Relaxed crystal structures

ScHfTiN3 (P3m1), relaxed in r2SCAN:
{"group": "P3m1", "cell": {"a": 3.135, "c": 7.62}, "sites": [["Sc", "1a", 0, 0, 0], ["N", "1c", "2/3", "1/3", 0.1803], ["Hf", "1b", "1/3", "2/3", 0.351], ["N", "1a", 0, 0, 0.5184], ["Ti", "1c", "2/3", "1/3", 0.677], ["N", "1b", "1/3", "2/3", 0.8343]]}

ScHfZrN3 (P3m1), relaxed in r2SCAN:
{"group": "P3m1", "cell": {"a": 3.205, "c": 7.875}, "sites": [["Sc", "1a", 0, 0, 0], ["N", "1c", "2/3", "1/3", 0.1722], ["Hf", "1b", "1/3", "2/3", 0.334], ["N", "1a", 0, 0, 0.4943], ["Zr", "1c", "2/3", "1/3", 0.6695], ["N", "1b", "1/3", "2/3", 0.8388]]}

ScHf2N3 (I4/mmm), relaxed in r2SCAN:
{"group": "I4/mmm", "cell": {"a": 3.191, "c": 13.529}, "sites": [["Sc", "2a", 0, 0, 0], ["Hf", "4e", 0, 0, 0.3372], ["N", "2b", 0, 0, 0.5], ["N", "4e", 0, 0, 0.168]]}

ScHfZrN3 (I4mm), relaxed in r2SCAN:
{"group": "I4mm", "cell": {"a": 3.208, "c": 13.584}, "sites": [["Sc", "2a", 0, 0, 0], ["Hf", "2a", 0, 0, 0.3351], ["Zr", "2a", 0, 0, 0.6626], ["N", "2a", 0, 0, 0.4965], ["N", "2a", 0, 0, 0.1668], ["N", "2a", 0, 0, 0.8339]]}

ScHf2N3 (Immm), relaxed in PBEsol:
{"group": "Immm", "cell": {"a": 3.172, "b": 9.524, "c": 4.48}, "sites": [["Sc", "2a", 0, 0, 0], ["Hf", "4g", 0, 0.3353, 0], ["N", "2c", 0.5, 0.5, 0], ["N", "4h", 0, 0.3328, 0.5]]}

ScHfZrN3 (Imm2), relaxed in r2SCAN:
{"group": "Imm2", "cell": {"a": 3.202, "b": 4.527, "c": 9.646}, "sites": [["Sc", "2a", 0, 0, 0], ["Hf", "2a", 0, 0, 0.3359], ["Zr", "2a", 0, 0, 0.6647], ["N", "2b", 0, 0.5, 0.9953], ["N", "2b", 0, 0.5, 0.3367], ["N", "2b", 0, 0.5, 0.6686]]}

MgHfNbN3 (Imm2), relaxed in PBEsol:
{"group": "Imm2", "cell": {"a": 3.095, "b": 4.367, "c": 9.438}, "sites": [["Mg", "2a", 0, 0, 0], ["Hf", "2a", 0, 0, 0.3357], ["Nb", "2a", 0, 0, 0.6647], ["N", "2b", 0, 0.5, 0], ["N", "2b", 0, 0.5, 0.335], ["N", "2b", 0, 0.5, 0.6642]]}

ScHfTiN3 (Imm2), relaxed in r2SCAN:
{"group": "Imm2", "cell": {"a": 3.129, "b": 4.421, "c": 9.378}, "sites": [["Sc", "2a", 0, 0, 0], ["Hf", "2a", 0, 0, 0.3329], ["Ti", "2a", 0, 0, 0.6626], ["N", "2b", 0, 0.5, 0.0012], ["N", "2b", 0, 0.5, 0.3279], ["N", "2b", 0, 0.5, 0.6665]]}
